Relaxed crystal structures

K5NaO2Cl2 (Amm2), relaxed in r2SCAN+rVV10:
{"group": "Amm2", "cell": {"a": 5.189, "b": 9.345, "c": 10.081}, "sites": [["K", "2a", 0, 0, 0], ["K", "4d", 0, 0.1958, 0.2955], ["K", "4e", 0.5, 0.2327, 0.5427], ["Na", "2a", 0, 0, 0.6063], ["O", "4d", 0, 0.2272, 0.5488], ["Cl", "2b", 0.5, 0, 0.2561], ["Cl", "2b", 0.5, 0, 0.8002]]}

K2TiOF4 (P4mm), relaxed in r2SCAN+rVV10:
{"group": "P4mm", "cell": {"a": 5.868, "c": 3.782}, "sites": [["K", "2c", 0.5, 0, 0.5], ["Ti", "1a", 0, 0, 0.0219], ["O", "1a", 0, 0, 0.4881], ["F", "4d", 0.2304, 0.2304, -0.0119]]}

K2TiO2F2 (Fmm2), relaxed in r2SCAN+rVV10:
{"group": "Fmm2", "cell": {"a": 13.22, "b": 5.493, "c": 5.512}, "sites": [["K", "8d", 0.3535, 0, 0.01], ["Ti", "4a", 0, 0, 0.0284], ["O", "8c", 0, 0.2477, 0.2448], ["F", "8d", 0.1522, 0, 0.0022]]}

K2TiO2F2 (Imm2), relaxed in r2SCAN+rVV10:
{"group": "Imm2", "cell": {"a": 13.231, "b": 3.828, "c": 3.95}, "sites": [["K", "4c", 0.3534, 0, 0.018], ["Ti", "2a", 0, 0, 0.0423], ["O", "2a", 0, 0, 0.4915], ["O", "2b", 0, 0.5, -0.0032], ["F", "4c", 0.1522, 0, 0.0085]]}

K3Ti2O4F3 (Fmm2), relaxed in r2SCAN+rVV10:
{"group": "Fmm2", "cell": {"a": 21.361, "b": 5.49, "c": 5.514}, "sites": [["K", "4a", 0, 0, 0.51], ["K", "8d", 0.3144, 0, 0.0096], ["Ti", "8d", 0.0962, 0, 0.0293], ["O", "16e", 0.0955, 0.2475, 0.243], ["F", "4a", 0, 0, -0.0012], ["F", "8d", 0.1897, 0, 0.0018]]}

K2NbO3F (I4mm), relaxed in r2SCAN+rVV10:
{"group": "I4mm", "cell": {"a": 3.947, "c": 13.582}, "sites": [["K", "2a", 0, 0, 0], ["K", "2a", 0, 0, 0.3071], ["Nb", "2a", 0, 0, 0.6452], ["O", "2a", 0, 0, 0.5113], ["O", "4b", 0, 0.5, 0.1623], ["F", "2a", 0, 0, 0.8105]]}

K4Ti3O6F4 (Fmm2), relaxed in r2SCAN+rVV10:
{"group": "Fmm2", "cell": {"a": 28.608, "b": 5.605, "c": 5.634}, "sites": [["K", "8d", 0.0738, 0, 0.5081], ["K", "8d", 0.2026, 0, 0.508], ["Ti", "4a", 0, 0, 0.0022], ["Ti", "8d", 0.135, 0, 0.0308], ["O", "8d", 0.0631, 0, 0.0009], ["O", "16e", 0.1359, 0.2437, 0.2396], ["F", "8c", 0, 0.2494, 0.2525], ["F", "8d", 0.2051, 0, -0.0067]]}

K2TiO2F2 (P21/m), relaxed in r2SCAN+rVV10:
{"group": "P2_1/m", "cell": {"a": 5.6, "b": 5.564, "c": 7.146, "beta": 112.44}, "sites": [["K", "2e", 0.412, 0.25, 0.3064], ["K", "2e", 0.1022, 0.25, 0.6945], ["Ti", "2e", 0.7961, 0.25, 0.0286], ["O", "2a", 0, 0, 0], ["O", "2e", 0.889, 0.25, 0.2897], ["F", "2b", 0.5, 0, 0], ["F", "2e", 0.5916, 0.25, 0.7061]]}

K5Ti3O6F5 (P21), relaxed in r2SCAN+rVV10:
{"group": "P2_1", "cell": {"a": 5.525, "b": 5.538, "c": 17.316, "beta": 89.77}, "sites": [["K", "2a", 0.2594, 0.2501, 0.1172], ["K", "2a", 0.2497, 0.25, 0.883], ["Ti", "2a", 0.7803, 0.25, 0.0115], ["O", "2a", 0, 0, 0], ["O", "2a", 0.7472, 0.2499, 0.1113], ["F", "2a", 0.5, 0, 0], ["F", "2a", 0.7366, 0.25, 0.887], ["K", "2a", 0.7529, 0.2519, 0.271], ["K", "2a", 0.253, 0.752, 0.271], ["F", "2a", 0.2525, 0.2427, 0.2668], ["F", "2a", 0.7534, 0.7427, 0.2667], ["Ti", "2a", 0.2515, 0.273, 0.3818], ["Ti", "2a", 0.7515, 0.773, 0.3818], ["O", "2a", 0.4979, 0.4842, 0.3825], ["O", "2a", 0.0051, 0.4842, 0.3826], ["O", "2a", 0.505, 0.984, 0.3825], ["O", "2a", 0.9981, 0.984, 0.3826], ["F", "2a", 0.2501, 0.2395, 0.5], ["K", "2a", 0.75, 0.2525, 0.5]]}

K5Ti3O6F5 (P21), relaxed in r2SCAN+rVV10:
{"group": "P2_1", "cell": {"a": 5.508, "b": 5.526, "c": 34.611, "beta": 89.88}, "sites": [["K", "2a", 0.2597, 0.25, 0.0588], ["K", "2a", 0.2483, 0.2499, 0.9413], ["Ti", "2a", 0.7799, 0.2499, 0.0058], ["O", "2a", 0, -0.0001, 0], ["O", "2a", 0.748, 0.2499, 0.0558], ["F", "2a", 0.5, -0.0001, 0], ["F", "2a", 0.7359, 0.2499, 0.9434], ["K", "2a", 0.7547, 0.252, 0.1358], ["K", "2a", 0.2549, 0.7521, 0.1357], ["F", "2a", 0.2544, 0.2435, 0.1337], ["F", "2a", 0.7552, 0.7435, 0.1337], ["Ti", "2a", 0.254, 0.2725, 0.1913], ["Ti", "2a", 0.7541, 0.7725, 0.1913], ["O", "2a", 0.501, 0.4849, 0.1917], ["O", "2a", 0.0071, 0.4849, 0.1917], ["O", "2a", 0.507, 0.9847, 0.1917], ["O", "2a", 0.0012, 0.9847, 0.1917], ["F", "2a", 0.2534, 0.2405, 0.2506], ["F", "2a", 0.7532, 0.7406, 0.2506], ["K", "2a", 0.7533, 0.2526, 0.2505], ["K", "2a", 0.2533, 0.7526, 0.2505], ["Ti", "2a", 0.2525, 0.2725, 0.3098], ["Ti", "2a", 0.7525, 0.7725, 0.3098], ["O", "2a", 0.4995, 0.485, 0.3094], ["O", "2a", 0.0055, 0.485, 0.3094], ["O", "2a", 0.5055, 0.985, 0.3094], ["O", "2a", 0.9995, 0.985, 0.3094], ["K", "2a", 0.7518, 0.2523, 0.3649], ["K", "2a", 0.2518, 0.7523, 0.3649], ["F", "2a", 0.2517, 0.2438, 0.3675], ["F", "2a", 0.7518, 0.7438, 0.3675], ["F", "2a", 0.7508, 0.2442, 0.4419], ["F", "2a", 0.2507, 0.7442, 0.4419], ["K", "2a", 0.2508, 0.2526, 0.4442], ["K", "2a", 0.7507, 0.7526, 0.4442], ["Ti", "2a", 0.75, 0.272, 0.5], ["O", "2a", 0.9972, 0.487, 0.5], ["O", "2a", 0.5028, 0.487, 0.5]]}

K2TiO3 (Pna21), relaxed in r2SCAN+rVV10:
{"group": "Pna2_1", "cell": {"a": 6.903, "b": 11.22, "c": 5.49}, "sites": [["K", "4a", 0.1123, 0.1129, 0], ["K", "4a", 0.1684, 0.7935, 0.0035], ["Ti", "4a", 0.1433, 0.4763, 0.9648], ["O", "4a", 0.0796, 0.4713, 0.6322], ["O", "4a", 0.1628, 0.079, 0.5013], ["O", "4a", 0.2296, 0.3338, 0.0417]]}

KNO2 (Cm), relaxed in r2SCAN+rVV10:
{"group": "Cm", "cell": {"a": 6.572, "b": 5.639, "c": 4.059, "beta": 113.75}, "sites": [["K", "2a", 0, 0, 0], ["N", "2a", 0.5106, 0, 0.5992], ["O", "4b", 0.4223, 0.1881, 0.4397]]}

K5Ti3O6F5 (P21/m), no spin, relaxed in r2SCAN+rVV10:
{"group": "P2_1/m", "cell": {"a": 5.544, "b": 5.515, "c": 17.323, "beta": 90.36}, "sites": [["K", "2e", 0.2507, 0.25, 0.1171], ["K", "2e", 0.2586, 0.25, 0.8829], ["K", "2e", 0.7516, 0.25, 0.2709], ["K", "2e", 0.75, 0.25, 0.5], ["K", "2e", 0.7484, 0.25, 0.7291], ["Ti", "2e", 0.2746, 0.25, 0.3817], ["Ti", "2e", 0.2253, 0.25, 0.6183], ["Ti", "2e", 0.7801, 0.25, 0.9885], ["O", "2a", 0, 0, 0], ["O", "2e", 0.7463, 0.25, 0.8887], ["O", "4f", 0.0141, 0.497, 0.6175], ["O", "4f", 0.4861, 0.0031, 0.3824], ["F", "2b", 0.5, 0, 0], ["F", "2e", 0.2423, 0.25, 0.2667], ["F", "2e", 0.2501, 0.25, 0.5], ["F", "2e", 0.2569, 0.25, 0.7334], ["F", "2e", 0.7371, 0.25, 0.1129]]}

K5Ti3O6F5 (P21), relaxed in r2SCAN+rVV10:
{"group": "P2_1", "cell": {"a": 3.835, "b": 3.94, "c": 35.367, "beta": 92.85}, "sites": [["Ti", "2a", 0.0693, 0.25, 0.0301], ["O", "2a", 0.0093, 0.75, 0.0246], ["O", "2a", 0.5208, 0.25, 0.0372], ["F", "2a", 0.0512, 0.2499, 0.0886], ["K", "2a", 0.5658, 0.75, 0.0871], ["Ti", "2a", 0.6309, 0.7763, 0.219], ["O", "2a", 0.6177, 0.2278, 0.219], ["O", "2a", 0.1154, 0.7328, 0.219], ["F", "2a", 0.5925, 0.7436, 0.162], ["F", "2a", 0.6449, 0.7436, 0.2761], ["K", "2a", 0.0972, 0.2526, 0.164], ["K", "2a", 0.1475, 0.2527, 0.274], ["Ti", "2a", 0.1974, 0.2765, 0.4064], ["O", "2a", 0.2106, 0.7281, 0.4064], ["O", "2a", 0.7129, 0.2331, 0.4064], ["F", "2a", 0.1835, 0.2438, 0.3493], ["F", "2a", 0.2357, 0.2438, 0.4634], ["K", "2a", 0.6808, 0.753, 0.3514], ["K", "2a", 0.7311, 0.753, 0.4613]]}

K5Ti3O6F5 (P21/m), relaxed in r2SCAN+rVV10:
{"group": "P2_1/m", "cell": {"a": 5.6, "b": 5.563, "c": 17.269, "beta": 90.2}, "sites": [["K", "2e", 0.2534, 0.25, 0.1173], ["K", "2e", 0.2623, 0.25, 0.8826], ["Ti", "2e", 0.7823, 0.25, 0.9891], ["O", "2a", 0, 0, 0], ["O", "2e", 0.7474, 0.25, 0.8892], ["F", "2b", 0.5, 0, 0], ["F", "2e", 0.7366, 0.25, 0.1123], ["K", "2e", 0.7575, 0.25, 0.2642], ["K", "2e", 0.7628, 0.25, 0.7353], ["K", "2e", 0.7567, 0.25, 0.5], ["Ti", "2e", 0.2811, 0.25, 0.3743], ["Ti", "2e", 0.2838, 0.25, 0.6257], ["O", "2e", 0.2463, 0.25, 0.2747], ["O", "2e", 0.2513, 0.25, 0.7253], ["O", "4f", 0.4989, 0.0001, 0.3867], ["F", "4f", -0.0013, 0.0001, 0.3876], ["F", "2e", 0.2344, 0.25, 0.5]]}
